Relaxed structures: P-3m1 ZrSe2(0001) on Pa-3 MgTe2(110)

11 cells of ZrSe2(0001) on 2 of MgTe2(110), with [5-4-10] along [1-10]; the film is strained by +4.4% and −2.1% in the plane and −0.1% along its normal. The learned potential PET-MAD placed the film on the substrate, for up to three pairs of terminations. DFT then relaxed up to 6 Å on each side of the interface, with the rest of the substrate held and the rest of the film rigid, and the same atoms of each slab alone.

The interface (36 Mg, 88 Se, 72 Te and 44 Zr atoms), relaxed in r2SCAN+rVV10:
240
Lattice="0 9.9604 0 -14.0862 0 0 0 0 60.48" pbc="T T F"
Te -9.406 4.923 7.156
Te -2.363 4.923 7.156
Te -9.72 8.888 8.229
Te -2.677 8.888 8.229
Te -11.491 1.087 8.31
Te -4.448 1.087 8.31
Mg -7.063 5.008 8.702
Mg -0.02 5.008 8.702
Mg -7.147 0.112 8.789
Mg -0.104 0.112 8.789
Te -11.231 5.048 9.258
Te -4.188 5.048 9.258
Te -7.917 2.602 9.791
Te -0.874 2.602 9.791
Mg -10.512 7.519 10.729
Mg -3.469 7.519 10.729
Mg -10.708 2.477 10.78
Mg -3.665 2.477 10.78
Te -13.211 8.564 10.91
Te -6.168 8.564 10.91
Te -7.852 6.386 10.989
Te -0.809 6.386 10.989
Te -13.312 2.488 12.042
Te -6.269 2.488 12.042
Te -9.789 0.016 12.188
Te -2.746 0.016 12.188
Mg -7.043 0 13.337
Mg 0 0 13.337
Te -9.767 3.852 13.337
Te -2.724 3.852 13.337
Mg -7.043 4.98 13.337
Mg 0 4.98 13.337
Te -11.362 6.108 13.337
Te -4.319 6.108 13.337
Te -11.362 0 14.465
Te -4.319 0 14.465
Te -7.841 7.47 14.699
Te -0.798 7.47 14.699
Te -7.841 1.362 15.827
Te -0.798 1.362 15.827
Mg -10.565 2.49 15.827
Mg -3.522 2.49 15.827
Te -13.289 3.618 15.827
Te -6.246 3.618 15.827
Mg -10.565 7.47 15.827
Mg -3.522 7.47 15.827
Te -13.289 7.47 16.955
Te -6.246 7.47 16.955
Te -9.767 4.98 17.189
Te -2.724 4.98 17.189
Mg -7.043 0 18.317
Mg 0 0 18.317
Te -11.362 1.128 18.317
Te -4.319 1.128 18.317
Mg -7.043 4.98 18.317
Mg 0 4.98 18.317
Te -9.767 8.832 18.317
Te -2.724 8.832 18.317
Te -11.362 4.98 19.445
Te -4.319 4.98 19.445
Te -7.841 2.49 19.68
Te -0.798 2.49 19.68
Mg -10.565 2.49 20.807
Mg -3.522 2.49 20.807
Te -7.841 6.342 20.807
Te -0.798 6.342 20.807
Mg -10.565 7.47 20.807
Mg -3.522 7.47 20.807
Te -13.289 8.598 20.807
Te -6.246 8.598 20.807
Te -13.289 2.49 21.935
Te -6.246 2.49 21.935
Te -9.767 0 22.17
Te -2.724 0 22.17
Mg -7.043 0 23.297
Mg 0 0 23.297
Te -9.767 3.852 23.297
Te -2.724 3.852 23.297
Mg -7.043 4.98 23.297
Mg 0 4.98 23.297
Te -11.362 6.108 23.297
Te -4.319 6.108 23.297
Te -11.342 9.948 24.441
Te -4.306 9.946 24.438
Te -7.817 7.477 24.622
Te -0.754 7.489 24.627
Te -13.258 3.571 25.604
Te -6.25 3.563 25.69
Te -7.895 1.357 25.757
Te -0.839 1.385 25.772
Mg -10.586 2.448 25.858
Mg -3.573 2.414 25.885
Mg -10.432 7.504 25.866
Mg -3.39 7.504 25.851
Te -6.186 7.351 26.879
Te -13.225 7.468 26.882
Te -2.771 4.914 27.152
Te -9.836 4.907 27.286
Mg -0.015 4.997 27.865
Mg -7.015 4.939 28.01
Mg -7 9.819 27.953
Mg -14.026 9.941 28.02
Te -11.382 1.147 28.422
Te -4.397 1.086 28.416
Te -9.724 8.826 28.39
Te -2.639 8.885 28.355
Te -11.744 4.551 29.303
Te -4.514 5.107 29.336
Se -0.468 9.956 31.833
Se -10.711 0.915 31.922
Se -6.905 1.829 31.918
Se -3.058 2.732 31.903
Se -13.282 3.61 31.918
Se -1.769 6.295 31.881
Se -11.974 7.218 31.898
Se -8.148 8.123 31.936
Se -4.37 9.016 31.902
Se -9.414 4.511 31.976
Se -5.679 5.411 32.055
Zr -4.737 1.225 33.416
Zr -0.923 2.11 33.431
Zr -2.185 8.461 33.381
Zr -12.395 9.379 33.416
Zr -8.584 0.308 33.455
Zr -11.141 3.025 33.507
Zr -3.448 4.833 33.522
Zr -13.702 5.778 33.454
Zr -9.867 6.657 33.491
Zr -6.029 7.586 33.547
Zr -7.332 3.924 33.594
Se -2.589 0.627 34.957
Se -12.874 1.543 34.986
Se -5.133 3.332 35.039
Se -1.296 4.261 34.999
Se -11.584 5.183 35.019
Se -3.839 7.01 35.01
Se -0.051 7.92 34.959
Se -10.296 8.809 35.008
Se -6.442 9.745 35.027
Se -9.029 2.428 35.06
Se -7.739 6.101 35.079
Se -0.456 0.107 38.058
Se -10.701 1.012 38.058
Se -6.859 1.918 38.058
Se -3.018 2.823 38.058
Se -13.262 3.729 38.058
Se -9.42 4.634 38.058
Se -5.579 5.54 38.058
Se -1.737 6.445 38.058
Se -11.981 7.351 38.058
Se -8.14 8.256 38.058
Se -4.298 9.162 38.058
Zr -8.564 0.43 39.609
Zr -4.723 1.335 39.609
Zr -0.881 2.241 39.609
Zr -11.125 3.146 39.609
Zr -7.284 4.052 39.609
Zr -3.442 4.957 39.609
Zr -13.687 5.863 39.609
Zr -9.845 6.768 39.609
Zr -6.003 7.674 39.609
Zr -2.162 8.579 39.609
Zr -12.406 9.485 39.609
Se -2.58 0.754 41.159
Se -12.824 1.659 41.159
Se -8.982 2.565 41.159
Se -5.141 3.47 41.159
Se -1.299 4.376 41.159
Se -11.543 5.281 41.159
Se -7.702 6.187 41.159
Se -3.86 7.092 41.159
Se -0.018 7.998 41.159
Se -10.263 8.903 41.159
Se -6.421 9.809 41.159
Se -0.456 0.107 44.244
Se -10.701 1.012 44.244
Se -6.859 1.918 44.244
Se -3.018 2.823 44.244
Se -13.262 3.729 44.244
Se -9.42 4.634 44.244
Se -5.579 5.54 44.244
Se -1.737 6.445 44.244
Se -11.981 7.351 44.244
Se -8.14 8.256 44.244
Se -4.298 9.162 44.244
Zr -8.564 0.43 45.795
Zr -4.723 1.335 45.795
Zr -0.881 2.241 45.795
Zr -11.125 3.146 45.795
Zr -7.284 4.052 45.795
Zr -3.442 4.957 45.795
Zr -13.687 5.863 45.795
Zr -9.845 6.768 45.795
Zr -6.003 7.674 45.795
Zr -2.162 8.579 45.795
Zr -12.406 9.485 45.795
Se -2.58 0.754 47.345
Se -12.824 1.659 47.345
Se -8.982 2.565 47.345
Se -5.141 3.47 47.345
Se -1.299 4.376 47.345
Se -11.543 5.281 47.345
Se -7.702 6.187 47.345
Se -3.86 7.092 47.345
Se -0.018 7.998 47.345
Se -10.263 8.903 47.345
Se -6.421 9.809 47.345
Se -0.443 0.18 50.356
Se -10.687 1.086 50.356
Se -6.845 1.992 50.356
Se -3.004 2.897 50.356
Se -13.248 3.802 50.356
Se -9.407 4.708 50.356
Se -5.565 5.613 50.356
Se -1.723 6.519 50.356
Se -11.968 7.424 50.356
Se -8.126 8.33 50.356
Se -4.284 9.235 50.356
Zr -8.545 0.521 51.895
Zr -4.703 1.426 51.895
Zr -0.862 2.332 51.895
Zr -11.106 3.237 51.895
Zr -7.265 4.143 51.895
Zr -3.423 5.048 51.895
Zr -13.667 5.954 51.895
Zr -9.826 6.859 51.895
Zr -5.984 7.765 51.895
Zr -2.142 8.67 51.895
Zr -12.387 9.576 51.895
Se -2.563 0.845 53.441
Se -12.807 1.75 53.441
Se -8.966 2.656 53.441
Se -5.124 3.562 53.441
Se -1.282 4.467 53.441
Se -11.527 5.372 53.441
Se -7.685 6.278 53.441
Se -3.844 7.183 53.441
Se -0.002 8.089 53.441
Se -10.246 8.995 53.441
Se -6.405 9.9 53.441

The strained slab of P-3m1 ZrSe2(0001) alone (88 Se and 44 Zr atoms), relaxed in r2SCAN+rVV10:
132
Lattice="0 9.9604 0 -14.0862 0 0 0 0 34.56" pbc="T T F"
Se -10.713 0.901 6.54
Se -6.872 1.806 6.54
Se -3.03 2.712 6.54
Se -13.274 3.617 6.54
Se -9.433 4.523 6.54
Se -5.591 5.428 6.54
Se -1.749 6.334 6.54
Se -11.994 7.239 6.54
Se -8.152 8.145 6.54
Se -4.311 9.05 6.54
Se -0.469 9.956 6.54
Zr -8.573 0.323 8.084
Zr -4.731 1.229 8.084
Zr -0.889 2.134 8.084
Zr -11.134 3.04 8.084
Zr -7.292 3.945 8.084
Zr -3.45 4.851 8.084
Zr -13.695 5.756 8.084
Zr -9.853 6.662 8.084
Zr -6.012 7.567 8.084
Zr -2.17 8.473 8.084
Zr -12.414 9.378 8.084
Se -2.59 0.66 9.623
Se -12.834 1.566 9.623
Se -8.992 2.471 9.623
Se -5.151 3.377 9.623
Se -1.309 4.282 9.623
Se -11.554 5.188 9.623
Se -7.712 6.093 9.623
Se -3.87 6.999 9.623
Se -0.028 7.904 9.623
Se -10.273 8.81 9.623
Se -6.431 9.715 9.623
Se -0.448 0.091 12.637
Se -10.692 0.997 12.637
Se -6.851 1.902 12.637
Se -3.009 2.808 12.637
Se -13.254 3.713 12.637
Se -9.412 4.619 12.637
Se -5.57 5.524 12.637
Se -1.728 6.43 12.637
Se -11.973 7.335 12.637
Se -8.131 8.241 12.637
Se -4.29 9.146 12.637
Zr -8.556 0.414 14.188
Zr -4.714 1.32 14.188
Zr -0.872 2.225 14.188
Zr -11.117 3.131 14.188
Zr -7.275 4.036 14.188
Zr -3.434 4.942 14.188
Zr -13.678 5.847 14.188
Zr -9.836 6.753 14.188
Zr -5.995 7.658 14.188
Zr -2.153 8.564 14.188
Zr -12.398 9.469 14.188
Se -2.571 0.738 15.738
Se -12.816 1.644 15.738
Se -8.974 2.549 15.738
Se -5.132 3.455 15.738
Se -1.291 4.36 15.738
Se -11.535 5.266 15.738
Se -7.693 6.171 15.738
Se -3.852 7.077 15.738
Se -0.01 7.982 15.738
Se -10.254 8.888 15.738
Se -6.413 9.793 15.738
Se -0.448 0.091 18.823
Se -10.692 0.997 18.823
Se -6.851 1.902 18.823
Se -3.009 2.808 18.823
Se -13.254 3.713 18.823
Se -9.412 4.619 18.823
Se -5.57 5.524 18.823
Se -1.728 6.43 18.823
Se -11.973 7.335 18.823
Se -8.131 8.241 18.823
Se -4.29 9.146 18.823
Zr -8.556 0.414 20.374
Zr -4.714 1.32 20.374
Zr -0.872 2.225 20.374
Zr -11.117 3.131 20.374
Zr -7.275 4.036 20.374
Zr -3.434 4.942 20.374
Zr -13.678 5.847 20.374
Zr -9.836 6.753 20.374
Zr -5.995 7.658 20.374
Zr -2.153 8.564 20.374
Zr -12.398 9.469 20.374
Se -2.571 0.738 21.924
Se -12.816 1.644 21.924
Se -8.974 2.549 21.924
Se -5.132 3.455 21.924
Se -1.291 4.36 21.924
Se -11.535 5.266 21.924
Se -7.693 6.171 21.924
Se -3.852 7.077 21.924
Se -0.01 7.982 21.924
Se -10.254 8.888 21.924
Se -6.413 9.793 21.924
Se -0.434 0.165 24.935
Se -10.679 1.07 24.935
Se -6.837 1.976 24.935
Se -2.995 2.881 24.935
Se -13.24 3.787 24.935
Se -9.398 4.692 24.935
Se -5.556 5.598 24.935
Se -1.715 6.503 24.935
Se -11.959 7.409 24.935
Se -8.117 8.314 24.935
Se -4.276 9.22 24.935
Zr -8.537 0.505 26.474
Zr -4.695 1.411 26.474
Zr -0.853 2.316 26.474
Zr -11.098 3.222 26.474
Zr -7.256 4.127 26.474
Zr -3.414 5.033 26.474
Zr -13.659 5.938 26.474
Zr -9.817 6.844 26.474
Zr -5.976 7.749 26.474
Zr -2.134 8.655 26.474
Zr -12.378 9.56 26.474
Se -2.554 0.829 28.02
Se -12.799 1.735 28.02
Se -8.957 2.64 28.02
Se -5.115 3.546 28.02
Se -1.274 4.451 28.02
Se -11.518 5.357 28.02
Se -7.677 6.262 28.02
Se -3.835 7.168 28.02
Se -14.08 8.073 28.02
Se -10.238 8.979 28.02
Se -6.396 9.884 28.02
